Relaxed structures: amorphous SiO2/HfO2 with an oxide layer of 75% Na and 25% Zr

Each slab has the added oxide between SiO2 below and HfO2 above. Learned potentials melted, quenched and relaxed it. DFT then relaxed only its middle, for up to 12 steps.

A slab (Hf24Na6O103Si24Zr2), relaxed in r2SCAN:
159
Lattice="10.5 0 0 0 10.5 0 0 0 28" pbc="T T F"
O 8.869 8.301 5.145
O 10.175 5.834 5.266
O 0.759 0.532 5.402
O 0.396 3.266 5.448
O 6.502 7.397 5.392
O 6.655 10.052 5.395
O 6.299 2.237 5.531
O 8.28 4 5.546
O 0.887 8.255 5.707
Si 10.03 7.358 5.832
Si 7.415 8.677 5.789
Si 9.808 4.388 5.94
O 5.803 4.938 5.944
Si 6.811 3.659 6.138
Si 0.844 1.93 6.253
Si 6.358 0.833 6.376
Si 0.954 9.727 6.388
Si 6.037 6.415 6.587
O 2.39 1.992 6.816
O 4.859 0.7 7.092
O 2.43 9.941 7.056
O 4.779 7.23 7.229
O 7.738 0.859 7.274
O 9.678 7.114 7.396
O 7.6 8.695 7.431
O 10.159 9.803 7.41
Si 3.263 0.778 7.526
O 10.222 1.77 7.452
O 9.866 4.404 7.555
O 6.827 3.411 7.734
O 7.197 6.24 7.746
Si 9.21 0.554 7.921
Si 8.287 7.394 8.164
O 2.878 5.903 8.296
O 4.265 3.652 8.553
Si 3.914 7.117 8.572
Si 5.8 3.324 8.996
O 1.43 3.932 8.973
O 3.107 0.677 9.143
Si 10.321 4.191 9.083
Si 2.944 4.466 9.129
O 3.54 8.591 9.085
O 8.997 0.458 9.502
O 5.871 1.86 9.679
O 5.146 6.73 9.714
O 8.414 7.725 9.706
O 9.799 2.915 9.906
O 9.717 5.455 9.941
Na 6.182 9.01 9.991
Si 2.771 9.779 9.965
O 6.257 4.388 10.108
O 1.245 9.325 10.164
Si 9.24 1.597 10.634
O 3.171 4.476 10.732
Si 5.93 5.787 10.825
Si 8.923 6.595 10.81
Si 6.304 1.536 11.232
O 7.854 1.966 11.34
O 2.588 6.883 11.306
O 7.424 6.214 11.396
O 3.313 9.884 11.482
O 5.987 0.017 11.619
O 10.215 1.004 11.772
O 9.92 7.293 11.824
Hf 1.231 8.171 11.848
Si 3.3 5.583 11.963
O 4.942 5.754 12.106
O 5.468 2.487 12.241
Na 1.708 3.083 12.573
O 2.549 5.065 13.249
Zr 4.472 10.322 13.164
Si 9.883 1.317 13.371
O 10.06 2.898 13.52
O 1.758 8.479 13.634
O 8.536 0.656 13.914
Si 5.575 2.663 13.886
O 4.714 8.686 13.978
O 0.591 0.574 14.168
Na 7.751 5.41 14.199
O 4.214 3.342 14.252
O 5.682 1.071 14.403
O 10.088 5.4 14.398
O 6.922 3.244 14.524
O 3.048 0.256 14.664
O 1.779 2.694 15.112
Si 1.753 1.061 15.234
Na 9.724 9.509 15.2
Hf 3.108 4.671 15.296
O 3.592 6.572 15.337
O 8.445 7.541 15.341
Hf 2.988 8.382 15.281
Hf 10.397 3.729 15.385
Hf 7.503 1.388 15.546
Na 6.44 8.483 15.698
Zr 9.936 6.62 15.994
O 9.098 2.383 16.153
O 1.324 5.069 16.321
O 1.097 8.201 16.251
O 7.94 10.139 16.477
O 8.963 4.803 16.629
O 1.284 0.507 16.692
O 4.421 4.384 16.771
O 4.257 9.038 16.784
O 7 1.789 17.575
O 4.064 1.532 17.823
O 1.081 2.979 17.837
Hf 8.348 3.465 18.035
O 10.303 6.744 18.076
Hf 1.096 8.232 18.275
Hf 4.422 10.219 18.336
Hf 8.085 0.125 18.401
Hf 4.636 3.337 18.353
Hf 1.14 5.045 18.42
Na 4.502 6.501 18.438
Hf 0.81 1.233 18.521
O 2.35 6.793 18.475
O 9.385 1.708 18.655
O 9.968 9.674 18.829
O 6.467 4.054 18.875
O 6.315 9.703 18.924
O 2.97 4.21 19.047
O 2.579 9.701 18.961
O 9.808 4.324 19.07
O 1.066 0.408 20.604
O 4.57 0.404 20.604
O 8.074 0.407 20.608
O 1.07 5.659 20.616
O 4.572 5.654 20.613
O 8.077 5.656 20.612
O 1.073 3.132 20.812
O 4.569 3.127 20.802
O 8.075 3.13 20.807
O 1.074 8.379 20.804
O 4.575 8.377 20.798
O 8.078 8.379 20.802
Hf 2.823 4.246 21.099
Hf 6.322 4.245 21.093
Hf 9.824 4.248 21.1
Hf 2.824 9.494 21.084
Hf 6.326 9.494 21.087
Hf 9.825 9.498 21.09
Hf 1.071 1.656 22.194
Hf 4.57 1.656 22.189
Hf 8.072 1.659 22.194
Hf 1.075 6.912 22.199
Hf 4.576 6.91 22.194
Hf 8.077 6.91 22.194
O 2.82 0.363 22.555
O 6.322 0.363 22.56
O 9.822 0.366 22.565
O 2.824 2.805 22.627
O 6.319 2.805 22.617
O 9.821 2.807 22.626
O 2.824 5.617 22.57
O 6.327 5.615 22.565
O 9.824 5.618 22.574
O 2.827 8.06 22.617
O 6.326 8.057 22.615
O 9.826 8.062 22.622

A slab (Hf24Na6O103Si24Zr2), relaxed in r2SCAN:
159
Lattice="10.5 0 0 0 10.5 0 0 0 28" pbc="T T F"
O 4.819 0.511 5.018
O 2.461 5.691 5.182
O 5.513 8.206 5.17
O 2.208 0.648 5.346
O 7.657 6.452 5.323
O 1.726 8.403 5.285
O 7.354 10.024 5.286
O 10.147 10.12 5.258
O 3.628 3.132 5.372
O 5.112 5.533 5.359
O 10.402 6.494 5.552
Si 5.764 9.775 5.613
Si 3.611 1.467 5.695
Si 3.704 4.766 5.785
Si 6.106 6.777 5.762
Si 1.471 6.856 5.819
Si 1.202 9.896 5.765
Si 8.765 9.824 6.103
Si 8.962 6.721 6.294
O 8.879 8.307 6.699
O 5.441 9.821 7.22
O 8.666 0.412 7.292
O 3.866 1.414 7.295
O 8.414 3.063 7.44
O 3.632 4.993 7.405
O 1.766 6.825 7.428
O 6.324 6.992 7.367
O 1.096 9.805 7.369
O 8.94 5.704 7.573
Si 5.03 0.634 8.112
Si 7.987 1.631 8.089
O 6.371 1.542 8.162
Si 3.048 6.274 8.25
Si 8.961 4.293 8.37
O 4.09 7.516 8.448
O 0.496 1.37 8.73
O 0.04 3.918 8.731
Si 5.611 7.164 8.823
Si 0.954 10.345 8.859
O 8.44 1.707 9.623
Si 0.588 2.707 9.619
O 4.928 0.218 9.665
O 5.559 5.792 9.708
O 2.374 10.303 9.651
O 8.23 4.236 9.815
O 2.896 5.714 9.783
O 6.105 8.351 9.837
O 10.45 9.438 9.752
O 2.143 2.929 9.936
Si 4.285 5.421 10.727
Si 5.429 9.566 10.693
Si 8.578 2.878 10.869
O 10.235 2.671 10.998
O 4.332 3.757 11.034
Si 2.744 10.357 11.227
Si 2.943 2.941 11.325
Na 8.803 6.151 11.297
Si 10.446 9.184 11.363
O 4.018 9.36 11.525
O 3.141 1.357 11.754
O 10.397 7.681 11.833
O 6.544 9.97 11.812
O 7.671 1.856 11.878
O 1.374 9.867 11.998
O 9.235 10.089 12.007
O 8.473 4.078 12.143
O 4.193 6.209 12.065
Na 1.889 6.391 12.053
Si 7.84 0.335 12.382
O 2.094 3.673 12.496
Na 5.735 3.283 13.08
Si 8.833 3.906 13.7
O 7.729 0.367 13.999
O 9.961 2.738 14.036
O 9.187 5.421 14.167
Na 5.983 9.251 14.165
Na 0.401 9.389 14.232
Zr 1.69 2.816 14.271
O 3.887 2.634 14.392
O 7.601 3.34 14.604
O 2.308 1.044 15.435
Zr 8.558 1.644 15.408
O 6.985 7.599 15.413
O 5.032 0.295 15.527
Si 3.923 1.484 15.523
O 1.314 4.136 15.516
Hf 8.711 6.603 15.64
O 10.111 0.387 15.652
O 10.224 7.882 15.777
O 4.387 2.103 17
O 9.763 2.586 17.023
O 7.288 1.873 17.074
Hf 0.741 0.748 17.225
Na 5.882 4.116 17.179
O 9.899 5.774 17.202
O 7.451 5.912 17.193
Hf 6.198 7.618 17.312
O 1.668 9.373 17.325
O 7.299 9.495 17.297
O 1.932 5.874 17.392
O 1.806 2.416 17.521
Hf 0.709 4.135 17.518
Hf 0.745 7.509 17.466
Hf 5.778 0.456 17.562
O 4.705 6.408 17.638
O 4.748 9.09 17.72
O 9.701 0.486 18.585
Hf 8.493 2.378 18.741
Hf 3.332 2.41 18.848
Hf 3.334 5.705 18.847
O 9.758 7.812 18.766
O 4.419 4.037 18.915
Hf 8.547 5.685 18.863
Hf 8.471 9.42 18.901
Hf 3.113 9.502 18.852
O 4.444 0.671 19.079
O 9.767 4.049 19.057
O 7.288 4.058 19.237
O 7.158 7.605 19.236
O 1.903 0.596 19.276
O 7.184 0.636 19.333
O 1.91 4.146 19.302
O 2.217 7.645 19.26
O 3.111 2.361 20.941
O 3.106 5.86 20.94
O 3.112 9.374 20.942
O 8.363 2.362 20.959
O 8.359 5.865 20.958
O 8.367 9.371 20.959
O 0.581 2.362 21.145
O 0.578 5.861 21.141
O 5.833 5.866 21.145
O 0.584 9.363 21.146
O 5.838 9.367 21.15
O 5.838 2.364 21.151
Hf 1.698 0.614 21.427
Hf 6.953 0.615 21.444
Hf 1.695 4.112 21.424
Hf 6.949 4.114 21.441
Hf 1.693 7.612 21.423
Hf 6.948 7.615 21.441
Hf 4.358 2.363 22.531
Hf 9.615 2.359 22.541
Hf 4.357 5.863 22.529
Hf 9.613 5.86 22.54
Hf 4.361 9.367 22.529
Hf 9.617 9.362 22.542
O 3.067 0.618 22.902
O 8.322 0.614 22.92
O 3.064 4.115 22.898
O 8.317 4.113 22.915
O 3.064 7.616 22.892
O 8.318 7.614 22.915
O 0.265 0.611 22.962
O 5.507 0.614 22.963
O 0.26 4.111 22.959
O 5.503 4.116 22.959
O 0.261 7.608 22.957
O 5.503 7.614 22.96

A slab (Hf24Na6O103Si24Zr2), relaxed in r2SCAN:
159
Lattice="10.5 0 0 0 10.5 0 0 0 28" pbc="T T F"
O 3.032 5.545 5.196
O 1.016 7.548 5.23
O 3.666 2.724 5.273
O 10.329 9.98 5.421
O 8.821 7.913 5.497
O 6.169 8.656 5.621
O 4.324 0.111 5.657
O 1.853 0.997 5.804
O 9.912 2.078 5.917
O 6.963 6.157 5.861
Si 2.386 6.914 5.878
O 3.54 8.05 5.858
Si 10.304 8.427 5.899
Si 3.625 4.202 5.962
Si 3.38 1.358 6.124
Si 0.332 0.782 6.239
Si 7.364 7.682 6.164
Si 4.714 9.126 6.202
O 7.902 3.769 6.349
O 5.187 4.408 6.33
O 10.488 4.592 6.641
Si 6.7 4.818 6.707
Si 9.413 3.357 6.785
O 2.556 3.998 7.186
O 1.871 6.428 7.361
O 10.494 8.426 7.529
Si 1.29 4.928 7.597
O 3.558 1.579 7.731
O 0.295 0.471 7.843
O 7.48 7.823 7.764
O 4.841 9.188 7.803
O 9.469 2.91 8.345
O 6.757 5.049 8.318
Si 10.331 9.633 8.619
O 8.688 9.832 8.823
O 4.723 3.605 8.945
Si 4.214 2.017 9.128
O 0.834 4.706 9.128
Si 7.765 8.537 9.162
Si 5.006 9.642 9.316
O 5.241 0.752 9.408
Si 10.019 3.83 9.601
Si 7.325 4.435 9.725
O 8.879 4.952 9.857
Na 0.543 7.104 9.924
O 6.402 9.032 9.901
Na 8.712 1.202 9.991
O 0.564 9.359 9.952
O 4.193 6.302 10.09
O 8.54 7.507 10.109
O 3.766 8.969 10.123
O 7.388 2.907 10.187
Si 4.651 4.747 10.295
O 3.231 1.873 10.421
O 10.392 2.836 10.797
O 6.202 4.929 10.818
Si 3.674 7.574 11.064
Na 1.905 10.296 11.353
O 3.773 4.102 11.498
O 2.186 7.142 11.482
Si 8.678 7.587 11.757
Si 3.759 2.484 11.891
O 8.726 9.14 12.08
O 8.16 1.297 12.154
O 5.302 2.131 12.17
O 10.029 6.832 12.161
Na 6.347 9.893 12.22
O 7.316 6.875 12.311
Zr 7.191 2.914 12.392
Si 10.389 3.265 12.44
O 4.466 8.108 12.367
O 1.117 4.318 12.535
O 8.938 3.927 12.671
O 2.815 1.867 13.01
Hf 1.169 6.191 13.063
O 0.107 1.937 13.322
Zr 9.28 0.103 13.381
O 0.775 9.99 13.48
Si 6.971 6.467 13.84
O 6.634 4.819 13.945
O 7.393 10.172 14.135
O 2.704 6.765 14.25
Hf 4.042 8.132 14.399
Hf 1.732 0.918 14.457
O 5.747 7.176 14.535
O 8.295 6.93 14.629
O 7.095 2.455 14.727
O 3.425 10.067 14.756
O 0.414 5.607 14.903
Si 6.67 3.897 15.338
O 9.557 0.507 15.405
Na 2.428 4.856 15.647
Hf 7.194 0.532 15.843
O 1.718 2.575 15.9
Hf 9.589 6.493 15.939
O 5.244 3.783 16.123
O 7.799 4.62 16.303
O 0.13 8.083 16.399
O 1.632 10.447 16.394
O 5.403 0.367 16.523
O 4.288 8.206 16.527
O 8.026 9.267 16.692
Hf 10.259 9.952 16.891
Hf 3.601 10.149 16.947
O 8.023 1.479 17.534
Si 1.791 2.289 17.505
O 3.301 1.608 17.742
O 3.813 5.641 17.739
Hf 4.312 3.733 17.887
O 0.387 1.526 18.011
O 9.045 6.566 17.969
O 6.463 6.647 18.187
Hf 7.725 5.025 18.279
Hf 4.506 7.448 18.34
Hf 7.755 8.305 18.324
O 2.214 3.654 18.373
Na 0.954 7.081 18.619
O 2.971 8.897 18.634
O 9.258 3.733 18.846
O 6.07 3.931 18.834
O 9.479 9.526 18.822
O 5.989 9.027 18.863
Hf 9.121 1.705 18.967
O 0.816 0.23 20.468
O 4.323 0.232 20.463
O 7.826 0.226 20.472
O 0.812 5.477 20.468
O 4.322 5.477 20.464
O 7.818 5.476 20.468
O 4.325 8.207 20.648
O 7.817 2.948 20.657
O 0.817 2.953 20.657
O 4.319 2.955 20.657
O 0.821 8.205 20.66
O 7.827 8.202 20.659
Hf 2.567 4.073 20.95
Hf 9.566 4.072 20.95
Hf 2.574 9.324 20.946
Hf 6.077 9.325 20.946
Hf 6.071 4.073 20.951
Hf 9.573 9.325 20.957
Hf 0.819 1.488 22.049
Hf 4.321 1.49 22.046
Hf 0.818 6.739 22.049
Hf 4.321 6.742 22.041
Hf 7.82 6.737 22.05
Hf 7.819 1.488 22.052
O 2.575 0.2 22.414
O 6.071 0.201 22.416
O 9.574 0.199 22.429
O 9.568 5.448 22.42
O 2.568 5.452 22.414
O 6.071 5.451 22.42
O 2.568 2.641 22.477
O 6.069 2.642 22.481
O 9.567 2.64 22.477
O 2.574 7.891 22.471
O 6.069 7.892 22.472
O 9.571 7.89 22.485

A slab (Hf24Na6O103Si24Zr2), relaxed in r2SCAN:
159
Lattice="10.5 0 0 0 10.5 0 0 0 29" pbc="T T F"
O 9.397 2.346 5.492
O 0.727 4.237 5.526
O 8.346 4.826 5.499
Si 9.644 3.925 5.894
O 1.41 1.772 5.962
O 10.32 10.194 5.983
O 6.551 6.678 6.106
O 3.377 3.662 6.169
Si 10.37 1.303 6.278
Si 1.814 3.294 6.372
O 2.364 9.515 6.487
Si 7.235 5.285 6.615
O 4.699 8.564 6.711
O 6.019 4.172 6.761
Si 0.819 9.331 6.938
O 4.219 6.012 7.03
Si 5.361 7.169 7.098
Si 4.443 4.417 7.153
O 0.429 7.787 7.266
O 9.6 4.135 7.481
Si 3.451 9.07 7.615
O 9.992 1.498 7.859
O 1.483 3.366 7.97
O 7.773 5.666 8.125
O 0.869 9.965 8.438
O 2.749 7.837 8.453
Si 0.24 4.218 8.599
Si 1.226 7.245 8.615
O 5.928 7.349 8.625
O 4.053 10.207 8.618
O 4.112 3.984 8.678
O 0.948 5.666 8.711
Si 10.428 0.563 9.113
Si 7.26 6.596 9.301
O 8.316 7.83 9.342
O 6.492 9.829 9.517
O 9.087 10.262 9.496
Si 7.943 9.276 9.922
Si 5.027 10.394 9.911
O 10.207 4.08 10.058
Si 3.94 4.39 10.242
O 3.229 5.841 10.217
O 1.016 7.467 10.259
O 10.476 1.608 10.378
O 5.287 1.397 10.494
O 5.421 4.488 10.832
O 7.352 5.884 10.755
Si 9.816 2.962 11.132
Si 2.117 6.575 11.116
O 4.389 9.476 11.103
O 2.891 3.527 11.215
O 8.314 3.475 11.53
O 7.972 9.003 11.531
O 1.683 9.892 11.515
Si 6.835 4.463 11.773
O 2.972 7.561 12.029
Si 3.064 9.173 12.03
Si 5.643 1.678 12.099
O 1.39 5.502 12.101
Na 9.619 7.193 12.131
O 0.349 3.163 12.396
Si 1.809 3.931 12.395
Na 6.003 7.797 12.361
O 6.894 0.679 12.489
O 9.552 0.349 12.599
O 6.178 3.115 12.613
Si 8.09 10.125 12.74
Si 0.593 10.133 12.791
O 4.308 1.355 12.891
O 6.84 5.483 13.147
O 0.288 8.719 13.436
O 1.37 0.792 13.585
O 3.411 9.376 13.586
O 2.381 3.754 13.912
O 7.773 9.217 14.006
Zr 3.271 0.68 14.478
Na 10.291 1.965 14.598
Si 6.324 5.962 14.673
O 5.829 7.508 14.655
Na 6.666 2.707 14.948
O 5.044 4.999 15.065
Na 3.705 7.849 15.263
O 4.478 2.197 15.478
Hf 3.475 3.995 15.572
O 7.516 5.705 15.748
Na 0.451 9.184 15.659
Zr 6.595 9.461 15.658
O 4.728 10.191 15.744
O 7.691 0.702 15.812
O 1.939 0.697 16.058
O 2.606 5.405 16.713
O 7.082 8.123 17.114
O 2.371 8.125 17.189
O 2.901 2.875 17.304
O 10.085 5.247 17.28
O 10.007 7.756 17.302
O 10.024 0 17.402
Hf 4.718 1.371 17.359
O 9.965 2.475 17.38
O 6.509 2.601 17.363
Hf 8.392 6.444 17.432
Hf 8.269 1.146 17.718
Hf 1.189 6.483 17.698
Hf 1.277 1.163 17.834
O 6.188 0.025 17.872
O 3.319 0.307 18.309
O 4.787 4.94 18.665
O 8.082 4.911 18.741
Hf 9.966 3.844 18.839
Hf 2.877 8.971 18.914
Hf 9.972 9.088 18.915
Hf 6.38 3.776 18.969
Hf 3.051 3.972 18.967
Hf 6.617 8.907 18.966
O 1.317 5.017 19.123
O 1.159 10.174 19.241
O 8.271 10.191 19.183
O 4.701 2.418 19.35
O 4.74 8.14 19.32
O 1.204 2.526 19.4
O 8.254 2.46 19.399
O 1.192 7.646 19.428
O 8.243 7.599 19.351
O 2.972 3.614 21.046
O 6.472 3.615 21.047
O 9.966 3.618 21.048
O 2.971 8.865 21.058
O 6.473 8.867 21.059
O 9.964 8.869 21.06
O 2.973 1.087 21.243
O 6.474 1.087 21.246
O 9.973 1.089 21.246
O 2.974 6.34 21.25
O 6.475 6.341 21.251
O 9.974 6.342 21.254
Hf 1.223 2.203 21.529
Hf 4.725 2.202 21.529
Hf 8.223 2.205 21.532
Hf 1.223 7.455 21.543
Hf 4.726 7.454 21.543
Hf 8.223 7.458 21.546
Hf 2.974 4.865 22.632
Hf 6.475 4.864 22.634
Hf 9.974 4.866 22.635
Hf 2.973 10.121 22.638
Hf 6.473 10.12 22.641
Hf 9.972 10.122 22.642
O 1.222 3.572 23
O 4.723 3.571 23.001
O 8.222 3.572 23.006
O 1.221 8.826 23.013
O 4.722 8.825 23.015
O 8.221 8.826 23.021
O 1.224 0.768 23.06
O 4.722 0.767 23.061
O 8.224 0.769 23.063
O 1.227 6.013 23.066
O 4.724 6.011 23.065
O 8.225 6.013 23.067

A slab (Hf24Na6O103Si24Zr2), relaxed in r2SCAN:
159
Lattice="10.5 0 0 0 10.5 0 0 0 28" pbc="T T F"
O 9.19 0.723 5.102
O 6.332 1.3 5.081
O 3.861 0.31 5.245
O 1.359 10.039 5.328
O 3.289 8.157 5.508
O 3.444 5.372 5.661
Si 7.74 1.018 5.856
Si 4.929 1.329 5.935
Si 2.856 9.693 5.891
Si 10.483 0.13 5.973
O 4.402 2.863 6.015
Si 3.821 6.833 6.287
O 5.456 6.79 6.304
Si 3.469 4.04 6.61
O 7.414 4.981 6.574
O 7.447 10.14 6.637
O 1.947 3.514 6.66
O 8.003 7.577 6.67
O 0.426 1.409 6.843
O 7.867 2.301 6.842
O 9.841 3.925 6.808
O 9.927 9.384 6.846
Si 6.879 6.454 6.999
Si 0.567 2.962 7.234
Si 8.284 3.799 7.27
Si 8.409 9.022 7.275
O 5.157 0.792 7.468
O 3.045 9.826 7.521
O 3.082 6.84 7.766
O 3.98 4.497 8.115
Na 1.077 7.977 8.149
O 5.314 8.679 8.289
Si 4.472 10.071 8.294
O 6.716 6.516 8.618
O 0.556 2.949 8.852
O 8.104 3.951 8.862
O 8.279 9.181 8.867
Si 3.448 5.762 9
Si 5.738 7.543 9.376
O 1.569 0.826 9.691
O 5.865 2.449 9.71
O 4.353 0.152 9.761
O 8.209 1.378 9.942
Si 1.669 2.399 9.947
O 3.302 2.567 9.936
O 4.492 6.619 9.884
Si 7.403 2.881 10.012
O 2.308 5.319 10.033
O 1.861 8.625 10.003
Si 8.602 10.278 10.153
Si 4.602 1.653 10.401
O 10.148 10.02 10.442
Si 1.276 9.977 10.519
O 6.416 8.305 10.55
O 1.202 3.252 11.266
O 7.357 3.719 11.416
Si 2.04 4.662 11.571
O 8.029 9.815 11.641
Na 2.939 7.657 11.667
O 4.866 1.269 11.927
O 1.868 10.319 12.021
O 3.454 4.208 12.234
O 6.239 6.148 12.321
O 1.236 5.684 12.45
Zr 6.392 8.117 12.486
Si 6.836 4.684 12.738
O 4.641 8.832 12.75
Na 10.02 4.107 12.99
Si 8.765 9.89 13.155
O 10.336 9.423 13.344
O 8.665 0.992 13.52
Si 1.212 10.331 13.515
Zr 4.254 0.23 13.631
O 5.61 3.918 13.591
Si 3.959 3.687 13.714
O 8.074 4.863 13.69
O 7.873 8.713 13.82
O 0.72 1.331 13.867
O 3.75 2.136 14.102
O 2.459 9.854 14.425
Na 1.587 6.373 14.54
Si 9.818 1.521 14.671
Na 7.13 2.462 14.681
O 3.116 4.559 14.819
O 5.707 10.314 14.894
Na 8.528 6.735 14.975
O 9.608 3.033 15.09
O 9.526 0.346 15.717
O 0.181 5.986 16.321
O 1.508 0.796 16.707
O 4.222 8.3 16.716
O 7.86 8.261 16.721
Hf 5.998 9.421 16.717
Hf 2.876 4.311 16.837
O 7.736 5.544 16.78
O 7.722 3.037 16.887
O 4.495 3.064 16.886
Hf 9.602 4.339 16.924
O 4.606 5.592 16.855
O 0.996 3.486 16.974
O 0.76 8.655 16.981
Hf 9.399 9.605 17.235
O 4.563 0.208 17.342
Hf 2.619 9.745 17.303
Hf 6.147 4.375 17.383
O 7.37 0.148 17.58
O 2.444 5.884 18.075
Hf 0.699 6.955 18.173
Hf 0.98 1.842 18.29
Hf 4.321 7.006 18.311
Hf 8.021 1.803 18.426
Hf 7.827 6.909 18.367
O 9.767 0.618 18.488
Hf 4.236 1.79 18.462
O 9.578 5.751 18.564
O 9.631 3.113 18.725
O 6.047 8.289 18.679
O 2.708 3.135 18.779
O 6.151 5.709 18.845
O 2.64 8.307 18.827
O 9.487 8.278 18.845
O 2.582 0.552 18.886
O 6.114 2.817 18.874
O 0.863 1.902 20.493
O 4.359 1.903 20.494
O 7.861 1.902 20.494
O 0.863 7.153 20.497
O 4.36 7.152 20.498
O 7.859 7.154 20.498
O 0.86 4.424 20.685
O 4.361 4.425 20.69
O 7.861 4.425 20.688
O 0.86 9.674 20.688
O 4.363 9.677 20.687
O 7.859 9.674 20.691
Hf 2.61 3.307 20.978
Hf 6.11 3.308 20.978
Hf 9.61 3.307 20.978
Hf 2.611 8.557 20.981
Hf 6.109 8.556 20.984
Hf 9.61 8.556 20.982
Hf 0.861 0.641 22.074
Hf 4.362 0.641 22.076
Hf 7.861 0.64 22.077
Hf 0.861 5.89 22.076
Hf 4.36 5.891 22.079
Hf 7.861 5.891 22.077
O 6.111 1.925 22.445
O 9.61 1.927 22.447
O 2.609 1.931 22.451
O 2.608 4.739 22.505
O 6.111 4.735 22.507
O 9.611 4.737 22.505
O 2.61 7.181 22.453
O 6.107 7.176 22.453
O 9.611 7.178 22.451
O 2.612 9.991 22.504
O 6.11 9.985 22.512
O 9.611 9.987 22.509

A slab (Hf24Na6O103Si24Zr2), relaxed in r2SCAN:
159
Lattice="10.5 0 0 0 10.5 0 0 0 28" pbc="T T F"
O 3.067 4.83 5.066
O 4.667 7.1 5.134
O 5.625 4.54 5.186
O 2.52 8.545 5.261
O 5.421 1.825 5.447
O 1.335 2.779 5.476
O 0.708 10.421 5.519
Si 4.436 5.567 5.58
O 0.04 7.7 5.596
O 4.965 9.688 5.579
O 9.241 5.176 5.707
O 7.597 3.036 5.945
Si 4.02 8.399 5.87
O 3.071 0.876 5.967
Si 1.106 8.886 5.979
Si 1.522 1.25 6.082
Si 5.995 3.208 6.051
Si 2.011 4.146 6.108
Si 4.64 0.647 6.213
Si 10.241 6.297 6.374
O 1.077 5.396 6.562
Si 8.636 4.002 6.676
O 4.352 5.691 7.201
O 9.753 3.099 7.417
O 2.792 3.655 7.461
O 3.855 8.33 7.5
O 1.115 1.322 7.626
O 5.402 3.393 7.575
O 1.316 8.785 7.605
O 5.012 0.699 7.797
O 7.817 4.798 7.832
O 9.558 6.74 7.793
Si 4.153 4.334 8.06
Si 10.461 2.067 8.435
Si 2.661 8.774 8.523
Si 8.626 5.834 8.762
O 9.379 0.962 8.932
O 5.925 8.94 9.136
O 3.349 10.046 9.266
Si 5.187 10.43 9.252
O 6.736 0.892 9.444
O 2.511 7.521 9.523
O 0.607 2.918 9.63
O 4.259 4.285 9.628
O 7.647 6.917 9.571
Na 6.495 3.156 9.797
O 9.309 4.886 9.859
Si 8.214 0.605 10.04
Si 7.072 8.348 10.082
O 1.247 5.414 10.305
O 8.265 9.442 10.346
Si 0.176 4.23 10.489
Si 2.201 6.615 10.793
O 4.994 0.122 10.943
Na 2.792 1.14 11.228
O 8.585 1.465 11.336
Si 3.912 4.319 11.252
O 3.521 5.911 11.452
O 6.228 8.262 11.62
O 2.824 3.32 11.758
O 5.421 4 11.821
O 1.502 7.549 11.906
O 10.412 3.771 11.98
Si 5.128 9.59 12.18
O 3.691 8.928 12.427
O 7.058 5.864 12.453
Na 9.744 9.225 12.525
Si 6.433 4.458 13.014
Zr 9.299 2.464 13.074
Si 6.756 7.337 13.058
Si 2.359 8.245 13.151
O 7.504 3.306 13.313
O 5.852 10.239 13.425
Na 1.585 4.557 13.458
O 8.046 8.108 13.539
O 1.424 9.412 13.671
O 9.78 0.707 13.848
O 2.75 7.034 14.113
O 5.549 7.339 14.1
O 5.739 4.741 14.434
O 10.134 3.534 14.608
O 9.403 6.106 14.776
O 2.097 1.335 14.966
O 5.171 2.215 15.032
Hf 0.574 0.023 15.215
O 3.128 4.429 15.211
Hf 4.203 6.18 15.216
Hf 6.18 0.296 15.34
Si 9.732 4.765 15.571
Hf 8.523 7.793 15.595
O 10.11 8.815 15.742
Zr 3.263 2.575 15.851
Hf 6.32 3.532 16.105
O 7.249 9.332 16.079
O 7.418 1.697 16.26
O 4.529 10.414 16.309
O 8.325 4.333 16.378
O 0.431 5.024 16.681
O 10.261 1.115 16.775
O 5.405 5.346 16.786
O 3.567 7.259 16.831
O 1.757 9.768 17.129
O 4.718 2.815 17.398
O 8.434 6.868 17.369
Na 0.652 7.435 17.401
O 1.985 2.607 17.719
Hf 3.771 9.376 17.693
Hf 8.673 1.688 17.979
Hf 1.238 0.784 18.319
O 7.108 3.338 18.326
Hf 1.11 4.334 18.443
Hf 8.364 5.12 18.371
Hf 4.732 6.366 18.378
O 5.229 8.263 18.439
O 9.799 3.244 18.479
Na 7.463 8.674 18.609
O 3.189 0.385 19.021
O 6.636 0.886 19.004
O 2.946 5.434 18.971
O 9.915 0.441 19.1
Hf 5.508 2.511 19.116
O 6.557 5.732 19.125
O 10.186 5.686 19.112
O 1.322 4.14 20.702
O 4.82 4.138 20.703
O 8.319 4.139 20.701
O 1.321 9.39 20.7
O 4.82 9.388 20.701
O 8.321 9.389 20.698
O 1.323 1.417 20.894
O 4.822 1.416 20.895
O 8.321 1.415 20.894
O 1.322 6.666 20.895
O 4.821 6.664 20.898
O 8.322 6.665 20.894
Hf 3.071 0.303 21.185
Hf 6.571 0.302 21.184
Hf 10.072 0.303 21.183
Hf 3.071 5.552 21.187
Hf 6.571 5.552 21.186
Hf 10.072 5.552 21.185
Hf 1.322 2.888 22.284
Hf 4.822 2.887 22.286
Hf 8.322 2.887 22.285
Hf 1.322 8.139 22.285
Hf 4.822 8.138 22.285
Hf 8.322 8.138 22.282
O 3.072 1.74 22.709
O 6.572 1.742 22.709
O 10.071 1.74 22.708
O 3.069 4.183 22.661
O 6.571 4.184 22.66
O 10.071 4.181 22.658
O 3.071 6.991 22.71
O 6.573 6.993 22.708
O 10.072 6.991 22.71
O 3.069 9.433 22.658
O 6.572 9.433 22.657
O 10.07 9.432 22.655
